Relaxed structures from a DFT study of CNH2 adsorbed on Si-terminated PtSi(011) (axes b < a < c)

They can include metastable forms and reference structures, such as a clean host or a free molecule. Learned potentials proposed many of the starting structures, and made any amorphous part.

A slab (CH2NPt48Si48), relaxed in rev-vdW-DF2 with the first 48 atoms held:
100
Lattice="13.2958 0 0 -5.9615 11.8844 0 0 0 25" pbc="T T F"
Si 6.135 1.099 6
Si 12.101 1.52 6
Si 1.321 4.07 6
Si 7.286 4.491 6
Si -3.494 7.041 6
Si 2.472 7.462 6
Si 4.988 10.012 6
Si -2.342 10.433 6
Pt 3.877 0.831 6.859
Pt 8.06 2.352 6.859
Pt -0.938 3.802 6.859
Pt 3.245 5.323 6.859
Pt 7.544 6.773 6.859
Pt -1.569 8.294 6.859
Pt 2.729 9.744 6.859
Pt 6.912 11.265 6.859
Pt 10.164 0.376 7.21
Pt 1.167 1.826 7.21
Pt 5.35 3.347 7.21
Pt 9.648 4.797 7.21
Pt 0.535 6.318 7.21
Pt 4.834 7.768 7.21
Pt -4.279 9.289 7.21
Pt 0.019 10.739 7.21
Si 7.906 0.108 8.069
Si 10.422 2.658 8.069
Si 3.091 3.079 8.069
Si 5.607 5.629 8.069
Si -1.723 6.051 8.069
Si 0.793 8.601 8.069
Si 6.758 9.022 8.069
Si -4.021 11.572 8.069
Si 4.608 0.151 9.099
Si 7.124 2.701 9.099
Si -0.206 3.122 9.099
Si 2.31 5.672 9.099
Si 8.275 6.093 9.099
Si -2.505 8.643 9.099
Si 3.461 9.065 9.099
Si 5.977 11.615 9.099
Pt 0.567 0.984 9.958
Pt 4.866 2.433 9.958
Pt 9.049 3.955 9.958
Pt 0.051 5.405 9.958
Pt 4.234 6.926 9.958
Pt 8.533 8.376 9.958
Pt -0.58 9.897 9.958
Pt 3.719 11.347 9.958
Pt 2.16 3.471 10.227
Pt 6.343 4.946 10.228
Pt 6.95 0.475 10.255
Pt 11.161 1.956 10.261
Pt -2.677 6.423 10.266
Pt 1.542 7.91 10.268
Pt 5.803 9.384 10.263
Pt -3.276 10.873 10.265
Si 2.951 1.283 11.089
Si 8.931 1.631 11.118
Si -1.982 4.278 11.103
Si 6.513 7.235 11.114
Si -0.686 7.584 11.134
Si 1.703 10.216 11.114
Si 7.783 10.543 11.141
Si 4.136 4.587 11.204
Si -0.562 1.201 12.249
Si 8.098 4.208 12.281
Si 0.69 4.648 12.263
Si 3.222 7.073 12.334
Si 9.203 7.627 12.289
Si -1.595 10.136 12.278
Si 4.384 10.533 12.298
Si 5.509 1.693 12.413
Pt 1.426 2.412 12.693
Pt 5.834 3.998 12.96
Pt 5.195 8.339 13.04
Pt 0.409 11.335 13.011
Pt 10.493 0.948 13.08
Pt 10.009 5.441 13.072
Pt 0.903 6.906 13.061
Pt -3.927 9.906 13.088
Pt 3.623 0.435 13.226
Pt 7.85 1.893 13.205
Pt -1.319 3.405 13.178
Pt 7.283 6.427 13.211
Pt -1.793 7.864 13.215
Pt 2.433 9.303 13.183
Pt 3.057 4.75 13.334
Pt 6.691 10.84 13.273
Si 1.348 0.256 14.065
Si 5.005 6.009 14.1
Si 0.149 9.099 14.145
Si 9.74 3.163 14.188
Si -1.007 5.675 14.167
Si 7.477 8.677 14.179
Si 2.638 11.596 14.177
Si 3.013 2.472 14.536
C 1.484 1.635 15.343
N 0.663 1.987 16.328
H -0.194 1.468 16.518
H 0.747 2.895 16.782

A slab (CH2NPt48Si48), relaxed in rev-vdW-DF2 with the first 48 atoms held:
100
Lattice="13.2958 0 0 -5.9615 11.8844 0 0 0 25" pbc="T T F"
Si 6.135 1.099 6
Si 12.101 1.52 6
Si 1.321 4.07 6
Si 7.286 4.491 6
Si -3.494 7.041 6
Si 2.472 7.462 6
Si 4.988 10.012 6
Si -2.342 10.433 6
Pt 3.877 0.831 6.859
Pt 8.06 2.352 6.859
Pt -0.938 3.802 6.859
Pt 3.245 5.323 6.859
Pt 7.544 6.773 6.859
Pt -1.569 8.294 6.859
Pt 2.729 9.744 6.859
Pt 6.912 11.265 6.859
Pt 10.164 0.376 7.21
Pt 1.167 1.826 7.21
Pt 5.35 3.347 7.21
Pt 9.648 4.797 7.21
Pt 0.535 6.318 7.21
Pt 4.834 7.768 7.21
Pt -4.279 9.289 7.21
Pt 0.019 10.739 7.21
Si 7.906 0.108 8.069
Si 10.422 2.658 8.069
Si 3.091 3.079 8.069
Si 5.607 5.629 8.069
Si -1.723 6.051 8.069
Si 0.793 8.601 8.069
Si 6.758 9.022 8.069
Si -4.021 11.572 8.069
Si 4.608 0.151 9.099
Si 7.124 2.701 9.099
Si -0.206 3.122 9.099
Si 2.31 5.672 9.099
Si 8.275 6.093 9.099
Si -2.505 8.643 9.099
Si 3.461 9.065 9.099
Si 5.977 11.615 9.099
Pt 0.567 0.984 9.958
Pt 4.866 2.433 9.958
Pt 9.049 3.955 9.958
Pt 0.051 5.405 9.958
Pt 4.234 6.926 9.958
Pt 8.533 8.376 9.958
Pt -0.58 9.897 9.958
Pt 3.719 11.347 9.958
Pt 6.938 0.492 10.254
Pt 11.175 1.962 10.289
Pt 2.139 3.445 10.263
Pt 6.358 4.933 10.266
Pt -2.668 6.411 10.26
Pt 1.54 7.911 10.267
Pt 5.814 9.383 10.251
Pt -3.26 10.878 10.257
Si 2.839 1.296 11.106
Si 8.941 1.649 11.121
Si -1.967 4.272 11.13
Si 4.13 4.604 11.122
Si 6.518 7.232 11.111
Si 1.694 10.224 11.07
Si 7.801 10.557 11.116
Si -0.673 7.593 11.17
Si -0.461 1.229 12.298
Si 5.531 1.642 12.268
Si 8.045 4.186 12.276
Si 0.717 4.637 12.306
Si 3.223 7.111 12.272
Si 9.179 7.573 12.278
Si 4.399 10.538 12.257
Si -1.548 10.083 12.383
Pt 1.529 2.426 13.033
Pt 5.727 3.926 13.046
Pt 5.231 8.337 12.998
Pt -3.934 9.903 13.038
Pt 0.403 11.355 12.987
Pt 10.513 0.934 13.135
Pt 10 5.365 13.051
Pt 0.854 6.907 13.069
Pt -1.892 7.83 13.149
Pt 2.468 9.276 13.063
Pt 3.567 0.416 13.171
Pt 7.854 1.932 13.215
Pt -1.247 3.397 13.215
Pt 3.027 4.847 13.205
Pt 7.243 6.346 13.199
Pt 6.674 10.818 13.193
Si -1.033 5.745 14.103
Si 4.96 6.098 14.147
Si 7.471 8.652 14.14
Si 2.592 11.597 14.065
Si 1.293 0.169 14.155
Si 3.809 2.684 14.154
Si 9.767 3.142 14.179
Si 0.704 9.574 14.753
C 2.253 10.461 15.503
N 2.95 10.23 16.618
H 3.831 10.701 16.811
H 2.707 9.456 17.235

A slab (CH2NPt48Si48), relaxed in rev-vdW-DF2 with the first 48 atoms held:
100
Lattice="13.2958 0 0 -5.9615 11.8844 0 0 0 25" pbc="T T F"
Si 6.135 1.099 6
Si 12.101 1.52 6
Si 1.321 4.07 6
Si 7.286 4.491 6
Si -3.494 7.041 6
Si 2.472 7.462 6
Si 4.988 10.012 6
Si -2.342 10.433 6
Pt 3.877 0.831 6.859
Pt 8.06 2.352 6.859
Pt -0.938 3.802 6.859
Pt 3.245 5.323 6.859
Pt 7.544 6.773 6.859
Pt -1.569 8.294 6.859
Pt 2.729 9.744 6.859
Pt 6.912 11.265 6.859
Pt 10.164 0.376 7.21
Pt 1.167 1.826 7.21
Pt 5.35 3.347 7.21
Pt 9.648 4.797 7.21
Pt 0.535 6.318 7.21
Pt 4.834 7.768 7.21
Pt -4.279 9.289 7.21
Pt 0.019 10.739 7.21
Si 7.906 0.108 8.069
Si 10.422 2.658 8.069
Si 3.091 3.079 8.069
Si 5.607 5.629 8.069
Si -1.723 6.051 8.069
Si 0.793 8.601 8.069
Si 6.758 9.022 8.069
Si -4.021 11.572 8.069
Si 4.608 0.151 9.099
Si 7.124 2.701 9.099
Si -0.206 3.122 9.099
Si 2.31 5.672 9.099
Si 8.275 6.093 9.099
Si -2.505 8.643 9.099
Si 3.461 9.065 9.099
Si 5.977 11.615 9.099
Pt 0.567 0.984 9.958
Pt 4.866 2.433 9.958
Pt 9.049 3.955 9.958
Pt 0.051 5.405 9.958
Pt 4.234 6.926 9.958
Pt 8.533 8.376 9.958
Pt -0.58 9.897 9.958
Pt 3.719 11.347 9.958
Pt 6.947 0.472 10.27
Pt 11.165 1.969 10.252
Pt 2.14 3.429 10.296
Pt 6.357 4.94 10.261
Pt -2.68 6.423 10.262
Pt 1.552 7.912 10.267
Pt 5.812 9.389 10.258
Pt -3.271 10.887 10.281
Si 8.932 1.648 11.117
Si -1.98 4.278 11.111
Si 4.129 4.61 11.126
Si 6.515 7.241 11.121
Si -0.676 7.568 11.12
Si 1.7 10.215 11.123
Si 7.784 10.575 11.146
Si 2.847 1.295 11.175
Si -0.464 1.244 12.238
Si -1.545 10.117 12.226
Si 5.521 1.643 12.278
Si 8.036 4.208 12.299
Si 0.712 4.605 12.299
Si 3.224 7.171 12.288
Si 9.196 7.592 12.294
Si 4.379 10.57 12.292
Pt 10.507 1 13.025
Pt 5.71 3.96 13.05
Pt 10.015 5.411 13.041
Pt 5.202 8.389 13.017
Pt -3.873 9.894 13.046
Pt 1.514 2.395 13.136
Pt 0.903 6.923 13.052
Pt 0.397 11.333 13.055
Pt 7.817 1.912 13.193
Pt -1.266 3.41 13.188
Pt 3.006 4.881 13.199
Pt 7.237 6.387 13.212
Pt -1.786 7.848 13.195
Pt 2.423 9.342 13.204
Pt 3.635 0.409 13.267
Pt 6.691 10.848 13.254
Si 3.803 2.723 14.13
Si 7.472 8.691 14.141
Si 2.666 11.64 14.147
Si 9.756 3.157 14.182
Si -1.004 5.688 14.16
Si 4.962 6.129 14.181
Si 0.15 9.081 14.196
Si 0.939 0.387 14.447
C -3.454 11.3 14.772
H -2.017 10.296 15.839
N -2.909 10.799 15.88
H -3.42 10.768 16.762

A slab (CH2NPt48Si48), relaxed in rev-vdW-DF2 with the first 48 atoms held:
100
Lattice="13.2958 0 0 -5.9615 11.8844 0 0 0 25" pbc="T T F"
Si 6.135 1.099 6
Si 12.101 1.52 6
Si 1.321 4.07 6
Si 7.286 4.491 6
Si -3.494 7.041 6
Si 2.472 7.462 6
Si 4.988 10.012 6
Si -2.342 10.433 6
Pt 3.877 0.831 6.859
Pt 8.06 2.352 6.859
Pt -0.938 3.802 6.859
Pt 3.245 5.323 6.859
Pt 7.544 6.773 6.859
Pt -1.569 8.294 6.859
Pt 2.729 9.744 6.859
Pt 6.912 11.265 6.859
Pt 10.164 0.376 7.21
Pt 1.167 1.826 7.21
Pt 5.35 3.347 7.21
Pt 9.648 4.797 7.21
Pt 0.535 6.318 7.21
Pt 4.834 7.768 7.21
Pt -4.279 9.289 7.21
Pt 0.019 10.739 7.21
Si 7.906 0.108 8.069
Si 10.422 2.658 8.069
Si 3.091 3.079 8.069
Si 5.607 5.629 8.069
Si -1.723 6.051 8.069
Si 0.793 8.601 8.069
Si 6.758 9.022 8.069
Si -4.021 11.572 8.069
Si 4.608 0.151 9.099
Si 7.124 2.701 9.099
Si -0.206 3.122 9.099
Si 2.31 5.672 9.099
Si 8.275 6.093 9.099
Si -2.505 8.643 9.099
Si 3.461 9.065 9.099
Si 5.977 11.615 9.099
Pt 0.567 0.984 9.958
Pt 4.866 2.433 9.958
Pt 9.049 3.955 9.958
Pt 0.051 5.405 9.958
Pt 4.234 6.926 9.958
Pt 8.533 8.376 9.958
Pt -0.58 9.897 9.958
Pt 3.719 11.347 9.958
Pt 2.16 3.472 10.227
Pt 6.343 4.946 10.228
Pt 6.95 0.475 10.255
Pt 11.161 1.956 10.261
Pt -2.677 6.423 10.266
Pt 1.542 7.91 10.268
Pt 5.803 9.384 10.263
Pt -3.276 10.873 10.265
Si 2.95 1.283 11.089
Si 8.931 1.631 11.118
Si -1.982 4.278 11.103
Si 6.513 7.235 11.114
Si -0.686 7.584 11.134
Si 1.703 10.216 11.114
Si 7.783 10.543 11.141
Si 4.136 4.587 11.204
Si -0.561 1.201 12.249
Si 8.098 4.208 12.281
Si 0.691 4.648 12.263
Si 3.223 7.073 12.334
Si 9.204 7.627 12.289
Si -1.594 10.135 12.278
Si 4.385 10.532 12.298
Si 5.509 1.693 12.412
Pt 1.427 2.411 12.695
Pt 5.835 3.998 12.96
Pt 5.196 8.339 13.04
Pt 0.41 11.334 13.011
Pt 10.493 0.948 13.079
Pt 10.009 5.441 13.072
Pt 0.903 6.906 13.061
Pt -3.927 9.906 13.088
Pt 3.624 0.434 13.224
Pt 7.85 1.893 13.205
Pt -1.318 3.405 13.179
Pt 7.283 6.427 13.211
Pt -1.793 7.864 13.215
Pt 2.433 9.303 13.183
Pt 3.058 4.749 13.334
Pt 6.692 10.84 13.273
Si 1.349 0.257 14.064
Si 5.006 6.009 14.101
Si 0.15 9.099 14.145
Si 9.74 3.163 14.188
Si -1.007 5.675 14.167
Si 7.478 8.677 14.179
Si 2.638 11.596 14.177
Si 3.014 2.47 14.536
C 1.494 1.627 15.351
N 0.683 1.969 16.347
H -0.168 1.445 16.546
H 0.773 2.873 16.811
